Relaxed structures: Fm-3m Co(100) on Fm-3m CaO(100)

2 cells of Co(100) on 1 of CaO(100), with [010] along [011]; the film is strained by −3.2% and −3.2% in the plane and +3.5% along its normal. The learned potential PET-MAD placed the film on the substrate, for up to three pairs of terminations. DFT then relaxed up to 6 Å on each side of the interface, with the rest of the substrate held and the rest of the film rigid, and the same atoms of each slab alone.

The interface (Ca8Co14O8), relaxed in r2SCAN+rVV10:
30
Lattice="3.3892 0 0 0 3.3892 0 0 0 43.2" pbc="T T F"
Ca 1.695 1.692 6.513
O 3.389 3.386 6.544
O 1.694 1.694 8.889
Ca 0.001 3.388 8.879
O 0 0 11.27
Ca 1.695 1.695 11.27
Ca 0 0 13.667
O 1.695 1.695 13.667
O 0 0 16.063
Ca 1.695 1.695 16.063
Ca 0 0 18.46
O 1.695 1.695 18.46
O 0.004 0.003 20.851
Ca 1.698 1.697 20.854
Ca 0.006 0.004 23.221
O 1.705 1.701 23.225
Co 1.714 1.706 25.503
Co 0.023 0.014 25.955
Co 1.719 0.015 27.581
Co 0.025 1.709 27.581
Co 0.025 0.015 29.416
Co 1.72 1.71 29.403
Co 1.721 0.015 31.216
Co 0.026 1.71 31.216
Co 0.026 0.015 33.03
Co 1.721 1.71 33.03
Co 1.721 0.015 34.843
Co 0.026 1.71 34.843
Co 0.026 0.015 36.656
Co 1.721 1.71 36.656

The strained slab of Fm-3m Co(100) alone (Co14), relaxed in r2SCAN+rVV10:
14
Lattice="3.3892 0 0 0 3.3892 0 0 0 24" pbc="T T F"
Co 0.046 0.027 6.597
Co 1.741 1.722 6.597
Co 1.741 0.027 8.359
Co 0.046 1.722 8.359
Co 0.046 0.027 10.188
Co 1.741 1.722 10.188
Co 1.741 0.027 12
Co 0.046 1.722 12
Co 0.046 0.027 13.813
Co 1.741 1.722 13.813
Co 1.741 0.027 15.627
Co 0.046 1.722 15.627
Co 0.046 0.027 17.44
Co 1.741 1.722 17.44
